Relaxed structures from a DFT study of an adlayer of PF3 on Si-terminated MnP-type RhSi(011) (axes b < a < c)

They can include metastable forms and reference structures, such as a clean host or a free molecule. Learned potentials proposed many of the starting structures, and made any amorphous part.

A slab (F21P7Rh48Si48), relaxed in rev-vdW-DF2 with the first 48 atoms held:
124
Lattice="13.2151 0 0 -5.5688 11.9845 0 0 0 25" pbc="T T F"
Si 12.645 1.027 6
Si 5.431 1.414 6
Si 7.949 4.023 6
Si 0.735 4.41 6
Si 3.253 7.019 6
Si 9.255 7.406 6
Si -1.443 10.016 6
Si 4.559 10.403 6
Rh 10.353 0.718 6.726
Rh 1.421 2.201 6.726
Rh 5.657 3.714 6.726
Rh 9.94 5.197 6.726
Rh 0.961 6.71 6.726
Rh 5.244 8.194 6.726
Rh -3.735 9.707 6.726
Rh 0.548 11.19 6.726
Rh 3.475 0.243 6.992
Rh 7.711 1.756 6.992
Rh -1.221 3.239 6.992
Rh 3.015 4.752 6.992
Rh 7.298 6.235 6.992
Rh -1.681 7.748 6.992
Rh 2.602 9.231 6.992
Rh 6.838 10.744 6.992
Si 3.701 2.543 7.718
Si 9.702 2.93 7.718
Si -0.995 5.539 7.718
Si 5.006 5.926 7.718
Si 7.524 8.535 7.718
Si 0.31 8.922 7.718
Si 2.828 11.531 7.718
Si -4.386 11.918 7.718
Si 0.161 2.173 8.795
Si 6.162 2.559 8.795
Si 8.68 5.169 8.795
Si 1.466 5.556 8.795
Si 3.984 8.165 8.795
Si -3.23 8.552 8.795
Si -0.712 11.161 8.795
Si 5.289 11.548 8.795
Rh 6.848 0.35 9.521
Rh 11.084 1.863 9.521
Rh 2.152 3.346 9.521
Rh 6.388 4.859 9.521
Rh -2.544 6.343 9.521
Rh 1.692 7.856 9.521
Rh 5.975 9.339 9.521
Rh -3.004 10.852 9.521
Rh 4.212 1.405 9.732
Rh 8.451 2.905 9.726
Rh -0.481 4.398 9.735
Rh 3.758 5.911 9.735
Rh 8.035 7.395 9.722
Rh -0.934 8.907 9.724
Rh 3.345 10.392 9.731
Rh 7.572 11.908 9.738
Si 9.163 0.68 10.53
Si 1.889 1.103 10.524
Si 4.456 3.678 10.505
Si 10.408 4.087 10.519
Si -0.22 6.67 10.5
Si 5.715 7.101 10.516
Si 8.245 9.697 10.464
Si 1.024 10.088 10.51
Si 5.59 0.457 11.609
Si 11.699 0.789 11.649
Si 0.9 3.446 11.631
Si 7.05 3.773 11.614
Si 9.427 6.438 11.605
Si 2.33 6.761 11.625
Si 4.735 9.455 11.645
Si -2.351 9.766 11.598
Rh 3.305 0.176 12.225
Rh 7.73 1.585 12.236
Rh -1.393 3.179 12.238
Rh 3.034 4.554 12.232
Rh 7.13 6.167 12.222
Rh -1.639 7.559 12.182
Rh 2.431 9.177 12.22
Rh 6.829 10.579 12.276
Rh 8.844 8.607 12.467
Rh 0.675 1.15 12.824
Rh 5.042 2.579 12.813
Rh 0.348 5.59 12.833
Rh 4.502 7.149 12.791
Rh -0.222 10.134 12.837
Rh 4.144 11.605 12.846
Rh 9.205 4.203 12.853
Si 5.264 4.925 12.947
Si 2.71 2.342 13.015
Si -1.972 5.369 12.955
Si 0.568 7.938 12.986
Si 6.571 8.338 13.018
Si -4.124 10.891 12.981
Si 1.808 11.34 12.98
Si 9.928 1.98 13.054
P 5.45 2.046 14.928
P -1.012 10.017 14.922
P 0.222 1.075 15.004
P 8.79 4.768 14.979
P 0.424 5.185 15.02
P 4.066 7.063 14.979
P 4.214 11.182 15.034
F -2.005 8.855 15.329
F 6.098 0.679 15.423
F 9.751 5.926 15.498
F 12.028 1.414 15.639
F 7.457 5.398 15.557
F 2.667 7.401 15.635
F -1.832 11.196 15.591
F -0.608 4.182 15.688
F 3.202 10.155 15.692
F 6.405 2.99 15.757
F 1.715 4.698 15.783
F 4.333 5.704 15.757
F 5.513 10.711 15.793
F -5.084 11.709 15.795
F 1.107 1.99 15.941
F 4.237 2.068 15.944
F 0.08 6.427 15.939
F 4.968 7.967 15.913
F 9.418 0.427 15.962
F 9.084 3.742 16.144
F 0.044 9.813 16.077

A slab (F21P7Rh48Si48), relaxed in rev-vdW-DF2 with the first 48 atoms held:
124
Lattice="13.2151 0 0 -5.5688 11.9845 0 0 0 25" pbc="T T F"
Si 12.645 1.027 6
Si 5.431 1.414 6
Si 7.949 4.023 6
Si 0.735 4.41 6
Si 3.253 7.019 6
Si 9.255 7.406 6
Si -1.443 10.016 6
Si 4.559 10.403 6
Rh 10.353 0.718 6.726
Rh 1.421 2.201 6.726
Rh 5.657 3.714 6.726
Rh 9.94 5.197 6.726
Rh 0.961 6.71 6.726
Rh 5.244 8.194 6.726
Rh -3.735 9.707 6.726
Rh 0.548 11.19 6.726
Rh 3.475 0.243 6.992
Rh 7.711 1.756 6.992
Rh -1.221 3.239 6.992
Rh 3.015 4.752 6.992
Rh 7.298 6.235 6.992
Rh -1.681 7.748 6.992
Rh 2.602 9.231 6.992
Rh 6.838 10.744 6.992
Si 3.701 2.543 7.718
Si 9.702 2.93 7.718
Si -0.995 5.539 7.718
Si 5.006 5.926 7.718
Si 7.524 8.535 7.718
Si 0.31 8.922 7.718
Si 2.828 11.531 7.718
Si -4.386 11.918 7.718
Si 0.161 2.173 8.795
Si 6.162 2.559 8.795
Si 8.68 5.169 8.795
Si 1.466 5.556 8.795
Si 3.984 8.165 8.795
Si -3.23 8.552 8.795
Si -0.712 11.161 8.795
Si 5.289 11.548 8.795
Rh 6.848 0.35 9.521
Rh 11.084 1.863 9.521
Rh 2.152 3.346 9.521
Rh 6.388 4.859 9.521
Rh -2.544 6.343 9.521
Rh 1.692 7.856 9.521
Rh 5.975 9.339 9.521
Rh -3.004 10.852 9.521
Rh 4.212 1.405 9.732
Rh 8.451 2.905 9.726
Rh -0.481 4.398 9.735
Rh 3.758 5.911 9.735
Rh 8.035 7.395 9.723
Rh -0.934 8.907 9.724
Rh 3.345 10.392 9.731
Rh 7.572 11.907 9.738
Si 9.163 0.68 10.53
Si 1.889 1.103 10.524
Si 4.456 3.678 10.505
Si 10.408 4.087 10.519
Si -0.219 6.669 10.5
Si 5.715 7.101 10.516
Si 8.245 9.696 10.464
Si 1.023 10.088 10.511
Si 5.589 0.457 11.609
Si 11.699 0.788 11.649
Si 0.899 3.446 11.63
Si 7.05 3.772 11.614
Si 9.426 6.438 11.605
Si 2.33 6.761 11.625
Si 4.735 9.454 11.645
Si -2.351 9.766 11.598
Rh 3.305 0.176 12.225
Rh 7.73 1.585 12.235
Rh -1.392 3.179 12.237
Rh 3.033 4.554 12.232
Rh 7.13 6.166 12.224
Rh -1.639 7.559 12.182
Rh 2.431 9.177 12.221
Rh 6.829 10.579 12.276
Rh 8.844 8.607 12.466
Rh 0.675 1.149 12.824
Rh 5.042 2.579 12.812
Rh 0.348 5.59 12.833
Rh 4.502 7.149 12.791
Rh -0.222 10.134 12.839
Rh 4.144 11.604 12.846
Rh 9.205 4.202 12.853
Si 5.264 4.925 12.947
Si 2.709 2.342 13.014
Si -1.972 5.368 12.954
Si 0.568 7.937 12.985
Si 6.571 8.338 13.018
Si -4.124 10.89 12.981
Si 1.808 11.339 12.981
Si 9.928 1.979 13.052
P 5.442 2.048 14.931
P -1.01 10.014 14.925
P 0.223 1.072 15.005
P 8.794 4.754 14.983
P 0.424 5.183 15.021
P 4.067 7.063 14.98
P 4.213 11.182 15.035
F -1.999 8.852 15.335
F 6.097 0.684 15.428
F 9.765 5.899 15.513
F 12.029 1.412 15.641
F 7.466 5.393 15.562
F 2.668 7.4 15.637
F -1.83 11.193 15.594
F -0.606 4.178 15.688
F 3.201 10.156 15.693
F 6.388 2.997 15.764
F 1.716 4.696 15.782
F 4.336 5.704 15.759
F 5.512 10.711 15.794
F -5.083 11.706 15.794
F 1.109 1.986 15.943
F 4.225 2.062 15.941
F 0.08 6.423 15.941
F 4.968 7.969 15.913
F 9.417 0.427 15.963
F 9.076 3.717 16.141
F 0.049 9.815 16.078

A slab (F24P8Rh48Si48), relaxed in rev-vdW-DF2 with the first 48 atoms held:
128
Lattice="13.2151 0 0 -5.5688 11.9845 0 0 0 25" pbc="T T F"
Si 12.645 1.027 6
Si 5.431 1.414 6
Si 7.949 4.023 6
Si 0.735 4.41 6
Si 3.253 7.019 6
Si 9.255 7.406 6
Si -1.443 10.016 6
Si 4.559 10.403 6
Rh 10.353 0.718 6.726
Rh 1.421 2.201 6.726
Rh 5.657 3.714 6.726
Rh 9.94 5.197 6.726
Rh 0.961 6.71 6.726
Rh 5.244 8.194 6.726
Rh -3.735 9.707 6.726
Rh 0.548 11.19 6.726
Rh 3.475 0.243 6.992
Rh 7.711 1.756 6.992
Rh -1.221 3.239 6.992
Rh 3.015 4.752 6.992
Rh 7.298 6.235 6.992
Rh -1.681 7.748 6.992
Rh 2.602 9.231 6.992
Rh 6.838 10.744 6.992
Si 3.701 2.543 7.718
Si 9.702 2.93 7.718
Si -0.995 5.539 7.718
Si 5.006 5.926 7.718
Si 7.524 8.535 7.718
Si 0.31 8.922 7.718
Si 2.828 11.531 7.718
Si -4.386 11.918 7.718
Si 0.161 2.173 8.795
Si 6.162 2.559 8.795
Si 8.68 5.169 8.795
Si 1.466 5.556 8.795
Si 3.984 8.165 8.795
Si -3.23 8.552 8.795
Si -0.712 11.161 8.795
Si 5.289 11.548 8.795
Rh 6.848 0.35 9.521
Rh 11.084 1.863 9.521
Rh 2.152 3.346 9.521
Rh 6.388 4.859 9.521
Rh -2.544 6.343 9.521
Rh 1.692 7.856 9.521
Rh 5.975 9.339 9.521
Rh -3.004 10.852 9.521
Rh 4.213 1.404 9.729
Rh 8.453 2.913 9.726
Rh -0.484 4.4 9.726
Rh 3.758 5.911 9.729
Rh 8.036 7.397 9.729
Rh -0.939 8.906 9.726
Rh 3.34 10.392 9.726
Rh 7.581 11.903 9.729
Si 9.16 0.68 10.511
Si 1.891 1.102 10.511
Si 4.462 3.677 10.511
Si 10.408 4.099 10.51
Si -0.232 6.672 10.511
Si 5.714 7.094 10.511
Si 8.285 9.669 10.511
Si 1.016 10.091 10.51
Si 5.59 0.466 11.618
Si 11.719 0.771 11.618
Si 0.891 3.468 11.617
Si 7.029 3.767 11.617
Si 9.413 6.458 11.617
Si 2.327 6.764 11.618
Si 4.714 9.46 11.617
Si -2.364 9.759 11.617
Rh 3.305 0.177 12.215
Rh 7.728 1.575 12.207
Rh -1.391 3.178 12.207
Rh 3.028 4.571 12.215
Rh 7.129 6.17 12.215
Rh -1.664 7.568 12.207
Rh 2.432 9.171 12.207
Rh 6.851 10.563 12.215
Rh 0.669 1.149 12.828
Rh 5.02 2.589 12.828
Rh 9.192 4.146 12.837
Rh 0.323 5.589 12.838
Rh 4.492 7.141 12.827
Rh 8.843 8.581 12.828
Rh -0.2 10.138 12.837
Rh 4.146 11.582 12.838
Si 9.96 1.936 12.977
Si 2.688 2.354 12.967
Si 5.261 4.927 12.967
Si -2.005 5.354 12.977
Si 0.568 7.928 12.977
Si 6.511 8.346 12.967
Si -4.131 10.92 12.967
Si 1.819 11.346 12.977
P 0.176 1.049 14.997
P 5.136 2.1 14.998
P 8.696 4.048 15.003
P 0.443 5.099 15.004
P 3.999 7.041 14.997
P 8.959 8.093 14.998
P -0.696 10.041 15.003
P 4.266 11.091 15.004
F 6.027 0.938 15.597
F 11.961 1.367 15.596
F 8.172 2.693 15.628
F -0.566 4.053 15.629
F 9.85 6.93 15.597
F 2.569 7.36 15.596
F -1.22 8.685 15.628
F 3.257 10.045 15.629
F 1.756 4.568 15.698
F 7.66 5.016 15.696
F 5.579 10.56 15.698
F -1.732 11.008 15.697
F 3.792 1.741 15.758
F 4.239 5.671 15.758
F 7.615 7.733 15.758
F -5.153 11.663 15.758
F 9.513 0.279 16.01
F 1.029 1.931 15.986
F 5.576 3.245 15.987
F 9.893 4.25 16.01
F 0.121 6.271 16.01
F 4.852 7.923 15.986
F -3.816 9.237 15.987
F 0.502 10.243 16.01

A slab (F24P8Rh48Si48), relaxed in rev-vdW-DF2 with the first 48 atoms held:
128
Lattice="13.2151 0 0 -5.5688 11.9845 0 0 0 25" pbc="T T F"
Si 12.645 1.027 6
Si 5.431 1.414 6
Si 7.949 4.023 6
Si 0.735 4.41 6
Si 3.253 7.019 6
Si 9.255 7.406 6
Si -1.443 10.016 6
Si 4.559 10.403 6
Rh 10.353 0.718 6.726
Rh 1.421 2.201 6.726
Rh 5.657 3.714 6.726
Rh 9.94 5.197 6.726
Rh 0.961 6.71 6.726
Rh 5.244 8.194 6.726
Rh -3.735 9.707 6.726
Rh 0.548 11.19 6.726
Rh 3.475 0.243 6.992
Rh 7.711 1.756 6.992
Rh -1.221 3.239 6.992
Rh 3.015 4.752 6.992
Rh 7.298 6.235 6.992
Rh -1.681 7.748 6.992
Rh 2.602 9.231 6.992
Rh 6.838 10.744 6.992
Si 3.701 2.543 7.718
Si 9.702 2.93 7.718
Si -0.995 5.539 7.718
Si 5.006 5.926 7.718
Si 7.524 8.535 7.718
Si 0.31 8.922 7.718
Si 2.828 11.531 7.718
Si -4.386 11.918 7.718
Si 0.161 2.173 8.795
Si 6.162 2.559 8.795
Si 8.68 5.169 8.795
Si 1.466 5.556 8.795
Si 3.984 8.165 8.795
Si -3.23 8.552 8.795
Si -0.712 11.161 8.795
Si 5.289 11.548 8.795
Rh 6.848 0.35 9.521
Rh 11.084 1.863 9.521
Rh 2.152 3.346 9.521
Rh 6.388 4.859 9.521
Rh -2.544 6.343 9.521
Rh 1.692 7.856 9.521
Rh 5.975 9.339 9.521
Rh -3.004 10.852 9.521
Rh 4.213 1.404 9.728
Rh 8.454 2.915 9.727
Rh -0.483 4.4 9.728
Rh 3.758 5.911 9.727
Rh 8.036 7.396 9.728
Rh -0.938 8.907 9.727
Rh 3.34 10.393 9.728
Rh 7.581 11.903 9.727
Si 9.159 0.681 10.511
Si 1.89 1.102 10.513
Si 4.463 3.677 10.511
Si 10.409 4.098 10.513
Si -0.233 6.673 10.511
Si 5.714 7.095 10.513
Si 8.286 9.67 10.511
Si 1.017 10.091 10.513
Si 5.588 0.47 11.617
Si 11.722 0.775 11.62
Si 0.892 3.466 11.617
Si 7.026 3.771 11.62
Si 9.411 6.463 11.617
Si 2.33 6.767 11.62
Si 4.715 9.459 11.617
Si -2.365 9.763 11.62
Rh 3.306 0.184 12.213
Rh 7.725 1.577 12.208
Rh -1.39 3.18 12.213
Rh 3.029 4.573 12.208
Rh 7.129 6.176 12.213
Rh -1.667 7.569 12.208
Rh 2.433 9.172 12.213
Rh 6.852 10.565 12.208
Rh 0.671 1.15 12.843
Rh 5.019 2.594 12.831
Rh 9.19 4.146 12.843
Rh 0.323 5.59 12.831
Rh 4.494 7.143 12.843
Rh 8.842 8.586 12.831
Rh -0.202 10.139 12.843
Rh 4.146 11.582 12.831
Si 9.956 1.937 12.973
Si 2.687 2.359 12.974
Si 5.26 4.933 12.973
Si -2.009 5.355 12.974
Si 0.564 7.929 12.973
Si 6.51 8.351 12.974
Si -4.132 10.925 12.973
Si 1.814 11.347 12.974
P 0.129 1.049 14.997
P 5.127 2.121 15.004
P 8.648 4.046 14.997
P 0.431 5.118 15.004
P 3.953 7.042 14.997
P 8.95 8.114 15.004
P -0.743 10.038 14.997
P 4.254 11.11 15.004
F 6.028 0.98 15.629
F 12.265 2.003 15.643
F 8.126 2.674 15.598
F 1.331 3.977 15.629
F 7.569 4.999 15.643
F 3.43 5.67 15.598
F 9.851 6.973 15.629
F 2.873 7.995 15.643
F -1.266 8.666 15.598
F 5.155 9.969 15.629
F -1.822 10.991 15.643
F 7.253 11.662 15.598
F 3.79 1.748 15.76
F -0.906 4.745 15.761
F 7.613 7.741 15.761
F 2.917 10.737 15.761
F 10.223 0.302 15.978
F 5.527 3.298 15.978
F 0.83 6.295 15.978
F -3.865 9.291 15.978
F 1.264 1.269 16.063
F 9.783 4.266 16.063
F 5.087 7.261 16.063
F 0.391 10.257 16.063

A slab (F27P9Rh48Si48), relaxed in rev-vdW-DF2 with the first 48 atoms held:
132
Lattice="13.2151 0 0 -5.5688 11.9845 0 0 0 25" pbc="T T F"
Si 12.645 1.027 6
Si 5.431 1.414 6
Si 7.949 4.023 6
Si 0.735 4.41 6
Si 3.253 7.019 6
Si 9.255 7.406 6
Si -1.443 10.016 6
Si 4.559 10.403 6
Rh 10.353 0.718 6.726
Rh 1.421 2.201 6.726
Rh 5.657 3.714 6.726
Rh 9.94 5.197 6.726
Rh 0.961 6.71 6.726
Rh 5.244 8.194 6.726
Rh -3.735 9.707 6.726
Rh 0.548 11.19 6.726
Rh 3.475 0.243 6.992
Rh 7.711 1.756 6.992
Rh -1.221 3.239 6.992
Rh 3.015 4.752 6.992
Rh 7.298 6.235 6.992
Rh -1.681 7.748 6.992
Rh 2.602 9.231 6.992
Rh 6.838 10.744 6.992
Si 3.701 2.543 7.718
Si 9.702 2.93 7.718
Si -0.995 5.539 7.718
Si 5.006 5.926 7.718
Si 7.524 8.535 7.718
Si 0.31 8.922 7.718
Si 2.828 11.531 7.718
Si -4.386 11.918 7.718
Si 0.161 2.173 8.795
Si 6.162 2.559 8.795
Si 8.68 5.169 8.795
Si 1.466 5.556 8.795
Si 3.984 8.165 8.795
Si -3.23 8.552 8.795
Si -0.712 11.161 8.795
Si 5.289 11.548 8.795
Rh 6.848 0.35 9.521
Rh 11.084 1.863 9.521
Rh 2.152 3.346 9.521
Rh 6.388 4.859 9.521
Rh -2.544 6.343 9.521
Rh 1.692 7.856 9.521
Rh 5.975 9.339 9.521
Rh -3.004 10.852 9.521
Rh 4.214 1.41 9.736
Rh 8.458 2.919 9.734
Rh 8.039 7.385 9.729
Rh -0.941 8.919 9.737
Rh 3.349 10.395 9.735
Rh 7.584 11.915 9.744
Rh -0.499 4.38 9.814
Rh 3.743 5.881 9.837
Si 1.926 1.099 10.445
Si 9.155 0.687 10.53
Si -0.262 6.715 10.475
Si 5.777 7.076 10.488
Si 1.062 10.083 10.464
Si 4.444 3.674 10.599
Si 10.409 4.086 10.573
Si 8.274 9.669 10.555
Si 5.597 0.537 11.617
Si 11.684 0.807 11.621
Si 0.975 3.55 11.618
Si 7.042 3.825 11.614
Si 9.456 6.535 11.618
Si 2.345 6.842 11.642
Si 4.771 9.497 11.649
Si -2.41 9.819 11.627
Rh 3.304 0.205 12.225
Rh 7.726 1.627 12.222
Rh 7.212 6.195 12.316
Rh -1.662 7.641 12.275
Rh 2.472 9.201 12.252
Rh 6.862 10.587 12.284
Rh 0.702 1.194 12.492
Rh 0.339 5.704 12.539
Rh 4.59 7.197 12.502
Rh -0.16 10.199 12.465
Rh -1.283 3.175 12.637
Rh 2.977 4.711 12.739
Rh 5.018 2.647 12.845
Rh 9.256 4.222 12.84
Rh 8.925 8.671 12.866
Rh 4.157 11.618 12.861
Si 9.891 1.963 13.02
Si 2.692 2.342 13.005
Si -1.953 5.455 13.018
Si 1.812 11.365 12.992
Si 5.336 5.002 13.063
Si 0.566 8.022 13.051
Si 6.565 8.363 13.101
Si -4.163 11.03 13.079
P -0.671 2.773 14.716
P 2.502 5.37 14.8
P 5.323 1.751 14.919
P 8.5 4.368 14.944
P -3.373 8.459 14.899
P 4.457 10.981 14.977
F 2.984 6.814 15.237
F -2.285 9.582 15.216
F 4.572 0.395 15.261
F 0.802 2.793 15.317
F 12.069 1.447 15.436
F 6.997 4.071 15.366
F 6.745 1.313 15.466
F 1.057 5.47 15.458
F -2.529 7.257 15.512
F 3.829 9.614 15.477
F 5.889 10.77 15.622
F 8.604 5.73 15.742
F -1.277 3.784 15.774
F 9.172 3.44 16.036
F 3.158 4.554 15.971
F 3.866 11.917 16.103
F 4.862 2.555 16.189
F 8.945 8.726 16.185
F 0.953 10.347 16.373
P 0.604 8.795 16.481
F 5.464 6.038 16.828
P 6.011 7.534 16.928
P -3.918 11.88 16.967
F 2.217 1.328 17.371
F 1.765 8.376 17.477
F -0.568 8.905 17.542
F 4.873 8.116 17.869
F -2.975 11.01 17.9
F -5.209 11.884 17.896
F 7.108 7.281 18.048

A slab (F27P9Rh48Si48), relaxed in rev-vdW-DF2 with the first 48 atoms held:
132
Lattice="13.2151 0 0 -5.5688 11.9845 0 0 0 25" pbc="T T F"
Si 12.645 1.027 6
Si 5.431 1.414 6
Si 7.949 4.023 6
Si 0.735 4.41 6
Si 3.253 7.019 6
Si 9.255 7.406 6
Si -1.443 10.016 6
Si 4.559 10.403 6
Rh 10.353 0.718 6.726
Rh 1.421 2.201 6.726
Rh 5.657 3.714 6.726
Rh 9.94 5.197 6.726
Rh 0.961 6.71 6.726
Rh 5.244 8.194 6.726
Rh -3.735 9.707 6.726
Rh 0.548 11.19 6.726
Rh 3.475 0.243 6.992
Rh 7.711 1.756 6.992
Rh -1.221 3.239 6.992
Rh 3.015 4.752 6.992
Rh 7.298 6.235 6.992
Rh -1.681 7.748 6.992
Rh 2.602 9.231 6.992
Rh 6.838 10.744 6.992
Si 3.701 2.543 7.718
Si 9.702 2.93 7.718
Si -0.995 5.539 7.718
Si 5.006 5.926 7.718
Si 7.524 8.535 7.718
Si 0.31 8.922 7.718
Si 2.828 11.531 7.718
Si -4.386 11.918 7.718
Si 0.161 2.173 8.795
Si 6.162 2.559 8.795
Si 8.68 5.169 8.795
Si 1.466 5.556 8.795
Si 3.984 8.165 8.795
Si -3.23 8.552 8.795
Si -0.712 11.161 8.795
Si 5.289 11.548 8.795
Rh 6.848 0.35 9.521
Rh 11.084 1.863 9.521
Rh 2.152 3.346 9.521
Rh 6.388 4.859 9.521
Rh -2.544 6.343 9.521
Rh 1.692 7.856 9.521
Rh 5.975 9.339 9.521
Rh -3.004 10.852 9.521
Rh 4.212 1.412 9.739
Rh 8.451 2.917 9.73
Rh -0.479 4.406 9.725
Rh 8.044 7.389 9.732
Rh -0.942 8.912 9.742
Rh 3.346 10.39 9.737
Rh 7.584 11.905 9.746
Rh 3.741 5.881 9.826
Si 9.152 0.683 10.522
Si 1.897 1.101 10.495
Si 10.413 4.099 10.52
Si -0.26 6.704 10.476
Si 5.773 7.075 10.478
Si 8.281 9.667 10.536
Si 1.057 10.08 10.47
Si 4.458 3.674 10.574
Si 5.6 0.514 11.616
Si 11.709 0.765 11.621
Si 0.923 3.489 11.6
Si 7.036 3.804 11.629
Si 9.455 6.469 11.64
Si 2.327 6.831 11.633
Si 4.751 9.481 11.636
Si -2.398 9.768 11.621
Rh 3.298 0.183 12.212
Rh 7.735 1.6 12.224
Rh -1.378 3.174 12.222
Rh 7.19 6.177 12.287
Rh -1.675 7.58 12.288
Rh 2.455 9.186 12.256
Rh 6.863 10.562 12.262
Rh 0.334 5.656 12.523
Rh 4.568 7.18 12.488
Rh -0.171 10.174 12.475
Rh 2.966 4.674 12.667
Rh 0.666 1.169 12.803
Rh 5.026 2.645 12.821
Rh 9.226 4.172 12.827
Rh 8.888 8.618 12.838
Rh 4.152 11.585 12.844
Si 2.703 2.323 12.928
Si 9.959 1.942 12.988
Si -1.934 5.341 13.021
Si 0.551 7.989 13.049
Si -4.13 10.957 13.034
Si 1.796 11.36 13.004
Si 5.328 5 13.065
Si 6.533 8.343 13.09
P 2.414 5.211 14.737
P 0.08 1.35 14.939
P -3.613 8.361 14.92
P 5.2 1.937 14.958
P 8.793 4.101 15.016
P 4.361 10.902 14.955
F 2.816 6.648 15.261
F -2.319 9.195 15.316
F 6.143 0.763 15.439
F 0.964 5.174 15.376
F 3.722 9.522 15.406
F 11.811 1.506 15.485
F -3.191 7.005 15.626
F 5.769 10.684 15.648
F 3.874 1.401 15.66
F 8.259 2.767 15.683
F 7.805 5.105 15.741
F 0.708 2.548 15.753
F 0.532 0.195 15.927
F 3.117 4.362 15.864
F 10.038 4.29 15.971
F 5.581 2.998 16.056
F 8.682 8.911 16.09
F 3.718 11.809 16.075
F 0.729 10.117 16.422
P 0.535 8.545 16.571
P 5.926 7.423 16.898
F 5.185 6.017 17.008
F 1.756 8.263 17.542
F -0.616 8.573 17.669
F 7.088 7.135 17.94
F 4.971 8.249 17.862
P -2.461 11.536 18.142
F 4.608 0.013 18.421
F 2.408 0.963 18.386
F -2.758 10.904 19.572

A slab (F27P9Rh48Si48), relaxed in rev-vdW-DF2 with the first 48 atoms held:
132
Lattice="13.2151 0 0 -5.5688 11.9845 0 0 0 25" pbc="T T F"
Si 12.645 1.027 6
Si 5.431 1.414 6
Si 7.949 4.023 6
Si 0.735 4.41 6
Si 3.253 7.019 6
Si 9.255 7.406 6
Si -1.443 10.016 6
Si 4.559 10.403 6
Rh 10.353 0.718 6.726
Rh 1.421 2.201 6.726
Rh 5.657 3.714 6.726
Rh 9.94 5.197 6.726
Rh 0.961 6.71 6.726
Rh 5.244 8.194 6.726
Rh -3.735 9.707 6.726
Rh 0.548 11.19 6.726
Rh 3.475 0.243 6.992
Rh 7.711 1.756 6.992
Rh -1.221 3.239 6.992
Rh 3.015 4.752 6.992
Rh 7.298 6.235 6.992
Rh -1.681 7.748 6.992
Rh 2.602 9.231 6.992
Rh 6.838 10.744 6.992
Si 3.701 2.543 7.718
Si 9.702 2.93 7.718
Si -0.995 5.539 7.718
Si 5.006 5.926 7.718
Si 7.524 8.535 7.718
Si 0.31 8.922 7.718
Si 2.828 11.531 7.718
Si -4.386 11.918 7.718
Si 0.161 2.173 8.795
Si 6.162 2.559 8.795
Si 8.68 5.169 8.795
Si 1.466 5.556 8.795
Si 3.984 8.165 8.795
Si -3.23 8.552 8.795
Si -0.712 11.161 8.795
Si 5.289 11.548 8.795
Rh 6.848 0.35 9.521
Rh 11.084 1.863 9.521
Rh 2.152 3.346 9.521
Rh 6.388 4.859 9.521
Rh -2.544 6.343 9.521
Rh 1.692 7.856 9.521
Rh 5.975 9.339 9.521
Rh -3.004 10.852 9.521
Rh 4.212 1.412 9.739
Rh 8.451 2.917 9.73
Rh -0.479 4.405 9.725
Rh 8.044 7.389 9.732
Rh -0.942 8.912 9.742
Rh 3.346 10.389 9.737
Rh 7.584 11.905 9.746
Rh 3.74 5.881 9.826
Si 9.151 0.683 10.522
Si 1.897 1.1 10.494
Si 10.413 4.099 10.52
Si -0.26 6.704 10.476
Si 5.773 7.075 10.477
Si 8.28 9.667 10.535
Si 1.056 10.079 10.469
Si 4.458 3.674 10.573
Si 5.6 0.513 11.616
Si 11.708 0.764 11.621
Si 0.922 3.488 11.6
Si 7.035 3.803 11.629
Si 9.454 6.468 11.639
Si 2.326 6.83 11.633
Si 4.75 9.48 11.635
Si -2.399 9.767 11.621
Rh 3.298 0.182 12.211
Rh 7.734 1.599 12.224
Rh -1.379 3.173 12.223
Rh 7.189 6.176 12.286
Rh -1.676 7.579 12.288
Rh 2.454 9.185 12.256
Rh 6.862 10.561 12.262
Rh 0.334 5.655 12.523
Rh 4.567 7.179 12.487
Rh -0.172 10.173 12.475
Rh 2.965 4.673 12.665
Rh 0.665 1.168 12.803
Rh 5.024 2.644 12.821
Rh 9.225 4.171 12.827
Rh 8.887 8.616 12.837
Rh 4.151 11.584 12.844
Si 2.702 2.322 12.927
Si 9.958 1.941 12.988
Si -1.935 5.34 13.022
Si 0.55 7.987 13.049
Si -4.13 10.955 13.033
Si 1.795 11.359 13.004
Si 5.327 4.998 13.065
Si 6.532 8.342 13.089
P 2.411 5.208 14.735
P 0.081 1.345 14.939
P -3.621 8.358 14.921
P 5.195 1.935 14.957
P 8.789 4.098 15.015
P 4.358 10.899 14.955
F 2.812 6.645 15.26
F -2.328 9.192 15.32
F 6.133 0.757 15.438
F 0.961 5.168 15.375
F 3.721 9.518 15.405
F 11.812 1.502 15.486
F -3.2 7.001 15.626
F 5.766 10.681 15.649
F 3.866 1.404 15.658
F 8.258 2.762 15.681
F 7.798 5.099 15.74
F 0.711 2.542 15.755
F 0.533 0.188 15.924
F 3.116 4.359 15.861
F 10.032 4.289 15.973
F 5.581 2.993 16.057
F 8.672 8.907 16.088
F 3.714 11.804 16.075
F 0.725 10.101 16.418
P 0.525 8.529 16.564
P 5.916 7.414 16.905
F 5.167 6.013 17.023
F 1.742 8.24 17.537
F -0.628 8.561 17.66
F 7.079 7.122 17.948
F 4.968 8.25 17.867
P -2.436 11.52 18.139
F 4.618 0.048 18.407
F 2.384 0.917 18.41
F -2.692 10.859 19.564
